Relaxed structures: P63/mcm Hf5Si3(0001) on P63mc CdSe(11-20)

2 cells of Hf5Si3(0001) on 2 of CdSe(11-20), with [11-20] along [1-100]; the film is strained by +3.7% and −4.4% in the plane and +0.4% along its normal. The learned potential PET-MAD placed the film on the substrate, for up to three pairs of terminations. DFT then relaxed up to 6 Å on each side of the interface, with the rest of the substrate held and the rest of the film rigid, and the same atoms of each slab alone.

The interface (44 Cd, 50 Hf, 44 Se and 30 Si atoms), relaxed in r2SCAN+rVV10:
168
Lattice="0 7.4971 0 -14.0974 0 0 0 0 50.4" pbc="T T F"
Se -13.358 2.359 7.462
Se -6.309 2.359 7.462
Se -9.834 5.131 7.462
Se -2.785 5.131 7.462
Cd -10.956 2.926 8.159
Cd -3.907 2.926 8.159
Cd -7.429 4.565 8.157
Cd -0.38 4.565 8.157
Cd -7.071 1.241 9.704
Cd -0.022 1.241 9.704
Cd -10.598 6.252 9.703
Cd -3.549 6.252 9.703
Se -9.749 1.275 9.798
Se -2.7 1.275 9.798
Se -13.274 6.218 9.797
Se -6.225 6.218 9.797
Se -13.26 2.482 11.912
Se -6.212 2.482 11.912
Se -9.737 5.013 11.912
Se -2.688 5.013 11.912
Cd -10.605 2.511 11.978
Cd -3.556 2.511 11.978
Cd -7.08 4.984 11.979
Cd -0.031 4.984 11.979
Se -9.703 1.25 14.099
Cd -7.05 1.25 14.099
Se -2.654 1.25 14.099
Cd -0.002 1.25 14.099
Se -13.227 6.248 14.099
Cd -10.575 6.248 14.099
Se -6.179 6.248 14.099
Cd -3.526 6.248 14.099
Se -13.227 2.499 16.263
Cd -10.575 2.499 16.263
Se -6.179 2.499 16.263
Cd -3.526 2.499 16.263
Se -9.703 4.998 16.263
Cd -7.05 4.998 16.263
Se -2.654 4.998 16.263
Cd -0.002 4.998 16.263
Se -9.703 1.25 18.427
Cd -7.05 1.25 18.427
Se -2.654 1.25 18.427
Cd -0.002 1.25 18.427
Se -13.227 6.248 18.427
Cd -10.575 6.248 18.427
Se -6.179 6.248 18.427
Cd -3.526 6.248 18.427
Se -13.227 2.499 20.591
Cd -10.575 2.499 20.591
Se -6.179 2.499 20.591
Cd -3.526 2.499 20.591
Se -9.703 4.998 20.591
Cd -7.05 4.998 20.591
Se -2.654 4.998 20.591
Cd -0.002 4.998 20.591
Se -9.703 1.25 22.756
Cd -7.05 1.25 22.756
Se -2.654 1.25 22.756
Cd -0.002 1.25 22.756
Se -13.227 6.248 22.756
Cd -10.575 6.248 22.756
Se -6.179 6.248 22.756
Cd -3.526 6.248 22.756
Se -13.174 2.547 24.819
Cd -3.619 2.47 24.884
Cd -10.509 2.667 24.857
Cd -7.132 4.948 24.906
Se -2.646 4.927 24.912
Cd -14.081 4.99 24.915
Se -6.24 2.421 24.971
Se -9.736 5.214 24.981
Cd -0.344 1.177 26.686
Se -12.958 6.531 26.734
Cd -3.719 6.147 26.95
Cd -7.056 0.889 26.983
Se -2.924 1.137 27.089
Se -9.459 2.008 27.212
Cd -10.26 6.787 27.238
Se -6.34 5.861 27.319
Se -13.876 2.945 28.611
Cd -8.679 5.499 29.062
Cd -13.162 5.745 29.212
Cd -11.083 1.565 29.297
Se -6.162 1.993 29.392
Se -3.549 5.161 29.492
Cd -3.265 1.179 29.783
Se -10.895 4.324 30.286
Hf -6.049 4.491 30.35
Hf -13.726 0.983 30.437
Hf -8.328 0.636 30.467
Hf -1.336 3.991 30.51
Si -10.805 7.353 31.948
Hf -5.492 1.58 32.032
Hf -9.02 5.354 32.025
Si -1.004 6.612 31.995
Si -6.51 6.659 31.972
Si -8.033 2.91 32.062
Hf -12.625 5.341 32.105
Hf -3.739 6.327 32.094
Hf -10.825 2.537 32.218
Si -13.611 2.895 32.223
Si -3.741 3.57 32.201
Hf -2.023 1.551 32.305
Hf -13.111 0.554 33.337
Hf -8.47 0.596 33.326
Hf -6.082 4.375 33.296
Hf -1.447 4.388 33.379
Si -6.521 2.072 34.72
Hf -10.8 6.111 34.74
Si -10.792 1.374 34.805
Si -0.961 2.059 34.805
Hf -3.76 2.372 34.837
Hf -12.587 3.366 34.791
Hf -8.996 3.361 34.752
Si -3.768 5.126 34.754
Si -13.567 5.803 34.78
Si -8.037 5.803 34.754
Hf -5.555 7.119 34.758
Hf -1.959 7.11 34.828
Hf -13.118 0.608 36.142
Hf -8.472 0.6 36.141
Hf -1.424 4.348 36.141
Hf -6.069 4.357 36.142
Hf -5.556 1.58 37.51
Hf -1.939 1.576 37.511
Hf -10.793 2.574 37.51
Si -13.553 2.906 37.513
Si -8.026 2.899 37.509
Si -3.749 3.56 37.511
Hf -12.605 5.328 37.51
Hf -8.988 5.325 37.511
Hf -3.744 6.322 37.51
Si -0.977 6.647 37.509
Si -6.504 6.654 37.513
Si -10.798 7.308 37.511
Hf -13.128 0.598 38.9
Hf -8.465 0.598 38.898
Hf -6.079 4.346 38.9
Hf -1.417 4.346 38.898
Hf -3.747 2.322 40.192
Hf -12.616 3.353 40.219
Hf -8.979 3.351 40.213
Hf -10.796 6.071 40.192
Hf -5.567 7.102 40.219
Hf -1.931 7.099 40.213
Si -10.799 1.351 40.255
Si -6.501 2.054 40.275
Si -0.996 2.051 40.272
Si -3.75 5.1 40.255
Si -13.549 5.802 40.275
Si -8.045 5.799 40.272
Hf -13.163 0.604 41.779
Hf -8.434 0.601 41.778
Hf -1.385 4.349 41.778
Hf -6.114 4.352 41.779
Hf -10.796 2.651 42.759
Si -3.748 3.584 42.802
Hf -3.747 6.4 42.759
Si -10.797 7.333 42.802
Hf -5.499 1.576 42.858
Hf -1.998 1.577 42.857
Si -8.085 2.919 42.948
Hf -12.547 5.324 42.858
Hf -9.047 5.325 42.857
Si -1.036 6.667 42.948
Si -13.505 2.921 42.958
Si -6.457 6.669 42.958

The strained slab of P63/mcm Hf5Si3(0001) alone (50 Hf and 30 Si atoms), relaxed in r2SCAN+rVV10:
80
Lattice="0 7.4971 0 -14.0974 0 0 0 0 25.6" pbc="T T F"
Hf -13.302 0.546 6.624
Hf -8.304 0.545 6.623
Hf -6.253 4.292 6.624
Hf -1.256 4.29 6.623
Si -3.755 3.676 7.645
Si -10.803 7.425 7.644
Si -13.573 2.885 8.004
Si -8.034 2.885 8.001
Si -6.525 6.633 8.002
Si -0.986 6.633 7.999
Hf -5.522 1.606 8.117
Hf -1.987 1.606 8.116
Hf -12.571 5.355 8.117
Hf -9.036 5.355 8.116
Hf -10.804 2.64 8.319
Hf -3.756 6.389 8.319
Hf -13.059 0.616 9.375
Hf -8.549 0.617 9.374
Hf -6.01 4.365 9.375
Hf -1.5 4.366 9.374
Si -6.524 2.066 10.738
Si -0.986 2.065 10.733
Si -13.572 5.815 10.738
Si -8.035 5.814 10.733
Hf -3.756 2.376 10.769
Hf -12.623 3.38 10.817
Hf -8.982 3.378 10.815
Hf -10.804 6.125 10.769
Hf -5.574 7.128 10.817
Hf -1.934 7.127 10.815
Si -10.803 1.415 10.852
Si -3.755 5.163 10.851
Hf -13.127 0.609 12.153
Hf -8.481 0.601 12.153
Hf -1.433 4.349 12.153
Hf -6.078 4.358 12.153
Hf -5.565 1.581 13.521
Hf -1.948 1.577 13.522
Hf -10.802 2.575 13.521
Si -13.562 2.907 13.524
Si -8.035 2.9 13.52
Si -3.758 3.561 13.522
Hf -12.614 5.329 13.521
Hf -8.997 5.325 13.522
Hf -3.753 6.323 13.521
Si -0.987 6.648 13.52
Si -6.514 6.655 13.524
Si -10.807 7.309 13.522
Hf -13.137 0.598 14.911
Hf -8.475 0.599 14.91
Hf -6.089 4.347 14.911
Hf -1.426 4.347 14.91
Hf -3.756 2.323 16.203
Hf -12.625 3.354 16.23
Hf -8.989 3.352 16.225
Hf -10.805 6.072 16.203
Hf -5.577 7.103 16.23
Hf -1.94 7.1 16.225
Si -10.808 1.352 16.266
Si -6.51 2.054 16.287
Si -1.005 2.052 16.283
Si -3.759 5.101 16.266
Si -13.558 5.803 16.287
Si -8.054 5.8 16.283
Hf -13.172 0.605 17.79
Hf -8.443 0.602 17.789
Hf -6.123 4.353 17.79
Hf -1.394 4.35 17.789
Hf -10.805 2.652 18.771
Si -3.757 3.585 18.813
Hf -3.756 6.401 18.771
Si -10.806 7.333 18.813
Hf -5.508 1.577 18.869
Hf -2.007 1.578 18.869
Hf -12.556 5.325 18.869
Hf -9.056 5.326 18.869
Si -13.515 2.921 18.969
Si -8.094 2.92 18.959
Si -6.466 6.67 18.969
Si -1.045 6.668 18.959

The interface (44 Cd, 50 Hf, 44 Se and 30 Si atoms), relaxed in r2SCAN+rVV10:
168
Lattice="0 7.4971 0 -14.0974 0 0 0 0 50.4" pbc="T T F"
Se -13.358 2.359 7.073
Se -6.309 2.359 7.073
Se -9.834 5.131 7.074
Se -2.785 5.131 7.074
Cd -10.956 2.926 7.77
Cd -3.907 2.926 7.77
Cd -7.429 4.565 7.768
Cd -0.38 4.565 7.768
Cd -7.071 1.241 9.315
Cd -0.022 1.241 9.315
Cd -10.598 6.252 9.314
Cd -3.549 6.252 9.314
Se -9.749 1.275 9.41
Se -2.7 1.275 9.41
Se -13.274 6.218 9.408
Se -6.225 6.218 9.408
Se -13.26 2.482 11.523
Se -6.212 2.482 11.523
Se -9.737 5.013 11.524
Se -2.688 5.013 11.524
Cd -10.605 2.511 11.589
Cd -3.556 2.511 11.589
Cd -7.08 4.984 11.59
Cd -0.031 4.984 11.59
Se -9.703 1.25 13.71
Cd -7.05 1.25 13.71
Se -2.654 1.25 13.71
Cd -0.002 1.25 13.71
Se -13.227 6.248 13.71
Cd -10.575 6.248 13.71
Se -6.179 6.248 13.71
Cd -3.526 6.248 13.71
Se -13.227 2.499 15.874
Cd -10.575 2.499 15.874
Se -6.179 2.499 15.874
Cd -3.526 2.499 15.874
Se -9.703 4.998 15.874
Cd -7.05 4.998 15.874
Se -2.654 4.998 15.874
Cd -0.002 4.998 15.874
Se -9.703 1.25 18.038
Cd -7.05 1.25 18.038
Se -2.654 1.25 18.038
Cd -0.002 1.25 18.038
Se -13.227 6.248 18.038
Cd -10.575 6.248 18.038
Se -6.179 6.248 18.038
Cd -3.526 6.248 18.038
Se -13.227 2.499 20.202
Cd -10.575 2.499 20.202
Se -6.179 2.499 20.202
Cd -3.526 2.499 20.202
Se -9.703 4.998 20.202
Cd -7.05 4.998 20.202
Se -2.654 4.998 20.202
Cd -0.002 4.998 20.202
Se -9.703 1.25 22.367
Cd -7.05 1.25 22.367
Se -2.654 1.25 22.367
Cd -0.002 1.25 22.367
Se -13.227 6.248 22.367
Cd -10.575 6.248 22.367
Se -6.179 6.248 22.367
Cd -3.526 6.248 22.367
Se -13.11 2.635 24.324
Cd -3.639 2.617 24.399
Se -6.255 2.527 24.526
Cd -10.49 2.627 24.489
Se -2.656 5.031 24.48
Cd -0.026 5.04 24.567
Se -9.573 5.104 24.625
Cd -6.896 5.101 24.673
Se -2.275 1.368 26.192
Cd -3.609 6.666 26.267
Cd -13.711 1.125 26.375
Cd -7.058 1.462 26.791
Se -13.164 6.106 26.775
Cd -10.528 6.177 26.841
Se -10.574 1.365 26.925
Se -6.132 6.341 26.95
Se -4.654 3.167 28.404
Se -13.741 2.867 28.468
Cd -8.968 2.861 28.455
Se -2.409 6.178 28.632
Cd -2.296 1.735 28.831
Se -9.337 5.662 29.203
Cd -13.813 5.532 29.342
Hf -4.83 5.567 29.31
Cd -6.711 1.601 29.477
Hf -11.629 1.665 29.475
Si -13.604 0.207 31.007
Si -5.04 0.163 31.116
Hf -0.523 2.608 31.111
Hf -4.116 2.655 31.052
Si -6.647 4.01 31.126
Hf -7.573 6.445 31.141
Si -9.42 0.942 31.205
Hf -9.406 3.647 31.222
Si -12.087 3.908 31.166
Hf -11.141 6.379 31.187
Hf -2.356 7.323 31.155
Si -2.311 4.55 31.28
Hf -7.061 1.675 32.328
Hf -14.068 5.385 32.295
Hf -4.645 5.359 32.339
Hf -11.736 1.617 32.414
Hf -4.132 0.639 33.781
Hf -0.508 0.625 33.771
Si -9.379 2.407 33.799
Si -13.666 3.091 33.8
Si -5.097 3.092 33.791
Hf -11.179 4.398 33.835
Hf -7.58 4.414 33.805
Si -2.322 6.132 33.787
Si -12.137 6.825 33.834
Si -6.613 6.853 33.776
Hf -9.382 7.149 33.798
Hf -2.331 3.384 33.867
Hf -11.701 1.635 35.191
Hf -7.056 1.639 35.166
Hf -4.651 5.384 35.165
Hf -0.015 5.389 35.166
Si -13.668 0.193 36.556
Si -5.098 0.186 36.553
Si -9.375 0.847 36.554
Hf -4.136 2.612 36.554
Hf -0.519 2.616 36.554
Hf -9.38 3.61 36.554
Si -12.147 3.935 36.553
Si -6.62 3.942 36.556
Si -2.326 4.596 36.554
Hf -11.185 6.361 36.554
Hf -7.568 6.364 36.554
Hf -2.331 7.358 36.554
Hf -11.705 1.63 37.92
Hf -7.046 1.631 37.942
Hf -14.095 5.379 37.942
Hf -4.657 5.379 37.92
Hf -4.147 0.638 39.262
Hf -0.486 0.643 39.301
Si -9.355 2.406 39.28
Si -13.676 3.106 39.322
Si -5.088 3.061 39.288
Hf -2.327 3.377 39.275
Hf -11.196 4.387 39.262
Hf -7.535 4.391 39.301
Si -2.307 6.155 39.28
Si -12.137 6.81 39.288
Si -6.627 6.854 39.322
Hf -9.376 7.126 39.275
Hf -11.702 1.619 40.64
Hf -4.654 5.367 40.64
Hf -7.015 1.657 40.846
Hf -14.064 5.405 40.846
Hf -9.352 3.671 41.792
Hf -2.303 7.42 41.792
Hf -4.053 2.599 41.881
Hf -0.561 2.6 41.894
Hf -11.101 6.348 41.881
Hf -7.61 6.349 41.894
Si -9.4 0.919 41.97
Si -2.351 4.668 41.97
Si -5.064 0.138 42.068
Si -12.112 3.887 42.068
Si -13.587 0.209 42.156
Si -6.538 3.958 42.156
Hf -11.622 1.613 43.363
Hf -4.573 5.361 43.363

The strained slab of P63/mcm Hf5Si3(0001) alone (50 Hf and 30 Si atoms), relaxed in r2SCAN+rVV10:
80
Lattice="0 7.4971 0 -14.0974 0 0 0 0 26.88" pbc="T T F"
Hf -11.678 1.65 6.631
Hf -4.622 5.404 6.631
Si -13.639 0.239 7.773
Si -6.59 3.991 7.763
Si -5.084 0.188 7.905
Si -9.403 0.908 7.939
Si -12.131 3.935 7.9
Si -2.354 4.654 7.94
Hf -4.109 2.648 8.102
Hf -0.534 2.656 8.125
Hf -11.155 6.396 8.102
Hf -7.583 6.407 8.124
Hf -9.384 3.705 8.198
Hf -2.337 7.449 8.196
Hf -7.056 1.72 9.11
Hf -0.007 5.462 9.111
Hf -11.71 1.647 9.338
Hf -4.662 5.394 9.338
Hf -4.156 0.676 10.722
Hf -0.506 0.683 10.701
Si -9.37 2.458 10.701
Si -5.11 3.098 10.705
Si -13.675 3.153 10.669
Hf -2.341 3.442 10.722
Hf -11.207 4.425 10.721
Hf -7.554 4.433 10.7
Si -2.321 6.205 10.702
Si -12.159 6.846 10.703
Si -6.626 6.903 10.667
Hf -9.39 7.191 10.722
Hf -11.71 1.664 12.067
Hf -7.076 1.68 12.054
Hf -4.662 5.413 12.067
Hf -0.027 5.428 12.054
Si -13.683 0.228 13.445
Si -5.112 0.221 13.441
Si -9.389 0.882 13.443
Hf -4.151 2.647 13.443
Hf -0.534 2.651 13.442
Hf -9.394 3.645 13.442
Si -12.161 3.97 13.441
Si -6.634 3.977 13.445
Si -2.341 4.631 13.443
Hf -11.199 6.396 13.443
Hf -7.582 6.399 13.442
Hf -2.346 7.393 13.442
Hf -11.72 1.665 14.809
Hf -7.061 1.666 14.83
Hf -4.671 5.414 14.809
Hf -0.012 5.414 14.83
Hf -4.162 0.673 16.151
Hf -0.501 0.678 16.189
Si -9.37 2.442 16.168
Si -13.69 3.141 16.21
Si -5.103 3.096 16.177
Hf -2.341 3.413 16.163
Hf -11.21 4.422 16.151
Hf -7.549 4.426 16.189
Si -2.321 6.19 16.168
Si -12.151 6.845 16.177
Si -6.641 6.889 16.21
Hf -9.39 7.161 16.163
Hf -11.717 1.654 17.528
Hf -4.668 5.402 17.528
Hf -7.029 1.692 17.735
Hf -14.078 5.44 17.735
Hf -9.366 3.706 18.681
Hf -2.318 7.455 18.681
Hf -4.067 2.634 18.77
Hf -0.576 2.635 18.782
Hf -11.116 6.383 18.77
Hf -7.625 6.384 18.782
Si -9.414 0.954 18.858
Si -2.365 4.703 18.858
Si -13.602 0.244 19.045
Si -5.078 0.173 18.956
Si -12.127 3.922 18.956
Si -6.553 3.993 19.045
Hf -11.636 1.648 20.252
Hf -4.587 5.396 20.252

The interface (44 Cd, 50 Hf, 44 Se and 30 Si atoms), relaxed in r2SCAN+rVV10:
168
Lattice="0 7.4971 0 -14.0974 0 0 0 0 50.4" pbc="T T F"
Se -13.358 2.359 7.053
Se -6.309 2.359 7.053
Se -9.834 5.131 7.053
Se -2.785 5.131 7.053
Cd -10.956 2.926 7.749
Cd -3.907 2.926 7.749
Cd -7.429 4.565 7.748
Cd -0.38 4.565 7.748
Cd -7.071 1.241 9.294
Cd -0.022 1.241 9.294
Cd -10.598 6.252 9.294
Cd -3.549 6.252 9.294
Se -9.749 1.275 9.389
Se -2.7 1.275 9.389
Se -13.274 6.218 9.388
Se -6.225 6.218 9.388
Se -13.26 2.482 11.502
Se -6.212 2.482 11.502
Se -9.737 5.013 11.503
Se -2.688 5.013 11.503
Cd -10.605 2.511 11.569
Cd -3.556 2.511 11.569
Cd -7.08 4.984 11.569
Cd -0.031 4.984 11.569
Se -9.703 1.25 13.689
Cd -7.05 1.25 13.689
Se -2.654 1.25 13.689
Cd -0.002 1.25 13.689
Se -13.227 6.248 13.689
Cd -10.575 6.248 13.689
Se -6.179 6.248 13.689
Cd -3.526 6.248 13.689
Se -13.227 2.499 15.853
Cd -10.575 2.499 15.853
Se -6.179 2.499 15.853
Cd -3.526 2.499 15.853
Se -9.703 4.998 15.853
Cd -7.05 4.998 15.853
Se -2.654 4.998 15.853
Cd -0.002 4.998 15.853
Se -9.703 1.25 18.018
Cd -7.05 1.25 18.018
Se -2.654 1.25 18.018
Cd -0.002 1.25 18.018
Se -13.227 6.248 18.018
Cd -10.575 6.248 18.018
Se -6.179 6.248 18.018
Cd -3.526 6.248 18.018
Se -13.227 2.499 20.182
Cd -10.575 2.499 20.182
Se -6.179 2.499 20.182
Cd -3.526 2.499 20.182
Se -9.703 4.998 20.182
Cd -7.05 4.998 20.182
Se -2.654 4.998 20.182
Cd -0.002 4.998 20.182
Se -9.703 1.25 22.346
Cd -7.05 1.25 22.346
Se -2.654 1.25 22.346
Cd -0.002 1.25 22.346
Se -13.227 6.248 22.346
Cd -10.575 6.248 22.346
Se -6.179 6.248 22.346
Cd -3.526 6.248 22.346
Se -6.161 2.547 24.422
Cd -7.194 4.964 24.422
Se -2.493 4.984 24.39
Cd -10.563 2.529 24.507
Cd -3.51 2.548 24.541
Cd -13.941 4.866 24.509
Se -13.204 2.306 24.604
Se -9.819 5.066 24.578
Cd -3.425 6.679 26.14
Cd -7.363 1.062 26.228
Se -6.016 6.337 26.282
Cd -14.051 0.828 26.654
Se -2.484 1.549 26.816
Cd -10.685 6.413 26.76
Se -9.876 1.459 26.859
Se -13.279 5.81 26.904
Se -6.017 2.249 28.318
Se -3.252 5.421 28.488
Se -8.765 5.774 28.505
Cd -6.1 4.992 28.628
Cd -3.643 0.989 29.237
Cd -0.695 5.166 29.187
Cd -8.464 1.014 29.284
Se -13.1 1.217 29.252
Hf -6.064 2.85 30.916
Hf -7.907 5.712 30.941
Hf -4.302 5.677 30.988
Hf -11.279 2.008 31.059
Hf -0.837 2.012 31.08
Si -8.794 3.275 31.076
Si -3.332 3.26 31.12
Si -1.692 7.073 31.143
Si -13.08 4.017 31.21
Hf -13.078 6.778 31.214
Si -10.403 7.067 31.188
Si -6.075 0.115 31.25
Hf -3.711 0.926 32.224
Hf -10.754 4.729 32.222
Hf -1.374 4.737 32.226
Hf -8.405 0.97 32.263
Si -6.057 1.699 33.662
Si -10.338 2.435 33.715
Si -1.805 2.432 33.706
Hf -13.122 2.736 33.748
Si -13.11 5.485 33.709
Si -8.84 6.178 33.723
Si -3.301 6.165 33.743
Hf -7.835 3.726 33.751
Hf -4.282 3.717 33.765
Hf -6.066 6.464 33.81
Hf -11.32 7.492 33.829
Hf -0.814 7.494 33.8
Hf -8.376 0.979 35.108
Hf -3.748 0.974 35.1
Hf -10.796 4.71 35.102
Hf -1.327 4.712 35.095
Si -6.064 0.177 36.499
Hf -11.303 1.941 36.499
Hf -0.823 1.945 36.498
Hf -6.059 2.939 36.498
Si -8.82 3.271 36.501
Si -3.293 3.264 36.497
Si -13.113 3.925 36.499
Hf -7.871 5.694 36.498
Hf -4.254 5.69 36.499
Hf -13.108 6.688 36.498
Si -10.341 7.013 36.497
Si -1.771 7.02 36.501
Hf -8.385 0.97 37.868
Hf -3.737 0.968 37.868
Hf -10.786 4.717 37.868
Hf -1.336 4.718 37.868
Si -6.062 1.758 39.213
Si -10.35 2.417 39.231
Si -1.77 2.418 39.23
Hf -13.109 2.734 39.238
Hf -7.884 3.734 39.231
Hf -4.235 3.732 39.226
Si -13.11 5.507 39.213
Si -8.819 6.167 39.23
Si -3.301 6.165 39.231
Hf -6.06 6.482 39.238
Hf -11.284 7.48 39.226
Hf -0.836 7.483 39.231
Hf -3.735 0.97 40.65
Hf -10.783 4.719 40.65
Hf -8.385 0.969 40.651
Hf -1.337 4.717 40.651
Hf -6.058 2.957 41.786
Hf -13.106 6.705 41.786
Hf -11.325 1.943 41.853
Hf -0.795 1.943 41.853
Hf -7.844 5.691 41.853
Hf -4.276 5.691 41.853
Si -6.058 0.236 42.052
Si -8.849 3.249 42.078
Si -3.266 3.249 42.075
Si -13.107 3.985 42.052
Si -10.315 6.998 42.075
Si -1.8 6.998 42.078
Hf -8.393 0.939 43.386
Hf -3.725 0.941 43.385
Hf -10.774 4.69 43.385
Hf -1.345 4.687 43.386

The strained slab of P63/mcm Hf5Si3(0001) alone (50 Hf and 30 Si atoms), relaxed in r2SCAN+rVV10:
80
Lattice="0 7.4971 0 -14.0974 0 0 0 0 25.6" pbc="T T F"
Si -8.76 3.27 6.545
Si -1.712 7.018 6.546
Si -3.384 3.268 6.552
Si -10.432 7.017 6.553
Si -6.074 0.143 6.706
Si -13.122 3.891 6.704
Hf -11.324 1.941 6.763
Hf -0.828 1.943 6.761
Hf -6.072 2.93 6.807
Hf -7.876 5.692 6.76
Hf -4.276 5.689 6.763
Hf -13.121 6.68 6.808
Hf -8.436 0.959 7.77
Hf -3.708 0.953 7.769
Hf -10.758 4.702 7.768
Hf -1.387 4.707 7.769
Si -6.072 1.724 9.329
Si -10.351 2.414 9.32
Si -1.795 2.415 9.32
Si -13.121 5.472 9.328
Si -8.844 6.163 9.32
Si -3.303 6.163 9.32
Hf -13.122 2.725 9.387
Hf -7.876 3.719 9.369
Hf -4.268 3.717 9.372
Hf -6.073 6.475 9.388
Hf -11.317 7.466 9.373
Hf -0.828 7.467 9.37
Hf -8.393 0.965 10.683
Hf -3.754 0.961 10.684
Hf -10.802 4.71 10.683
Hf -1.344 4.714 10.683
Si -6.076 0.165 12.083
Hf -11.315 1.93 12.083
Hf -0.834 1.933 12.082
Hf -6.071 2.927 12.082
Si -8.831 3.26 12.085
Si -3.304 3.252 12.081
Si -13.125 3.914 12.083
Hf -7.883 5.682 12.082
Hf -4.266 5.678 12.083
Hf -13.12 6.676 12.082
Si -10.353 7.001 12.081
Si -1.782 7.008 12.085
Hf -8.396 0.958 13.452
Hf -3.749 0.956 13.452
Hf -10.798 4.705 13.452
Hf -1.347 4.707 13.452
Si -6.073 1.746 14.796
Si -10.361 2.405 14.814
Si -1.782 2.406 14.813
Hf -13.12 2.722 14.822
Hf -7.896 3.722 14.815
Hf -4.247 3.72 14.809
Si -13.122 5.495 14.796
Si -8.83 6.155 14.813
Si -3.312 6.154 14.814
Hf -6.072 6.471 14.822
Hf -11.295 7.469 14.809
Hf -0.847 7.471 14.815
Hf -8.397 0.957 16.234
Hf -3.746 0.959 16.233
Hf -10.795 4.707 16.233
Hf -1.348 4.706 16.234
Hf -11.336 1.931 17.437
Hf -0.806 1.931 17.436
Hf -6.069 2.945 17.37
Hf -7.855 5.68 17.436
Hf -4.287 5.68 17.437
Hf -13.118 6.694 17.37
Si -6.07 0.224 17.636
Si -13.119 3.973 17.636
Si -8.861 3.238 17.661
Si -3.278 3.238 17.659
Si -10.327 6.986 17.659
Si -1.812 6.986 17.661
Hf -8.405 0.927 18.97
Hf -3.737 0.929 18.969
Hf -10.785 4.678 18.969
Hf -1.356 4.676 18.97
